Relaxed structures from a DFT study of the gas-phase protolysis TiCl4 + HN(CH3)2 → Ti(N(CH3)2)Cl3 + HCl

They can include metastable forms and fragments. Learned potentials proposed many of the starting structures.

The reactants' complex (2 C, 4 Cl, 7 H, 1 N and 1 Ti atoms, singlet), relaxed in ωB97X-D3(BJ):
15
pbc="F F F"
Ti 1.169 -1.232 -0.779
Cl -0.291 -2.426 0.371
Cl 2.317 -2.957 -1.509
Cl 2.847 -0.201 0.205
Cl 0.673 -0.393 -2.753
C -0.038 0.717 1.484
H -0.538 -0.14 1.956
H 1 0.758 1.831
H -0.561 1.642 1.777
N -0.074 0.537 0.018
H 0.434 1.311 -0.405
C -1.47 0.592 -0.462
H -1.961 1.52 -0.127
H -2.016 -0.269 -0.053
H -1.492 0.54 -1.556
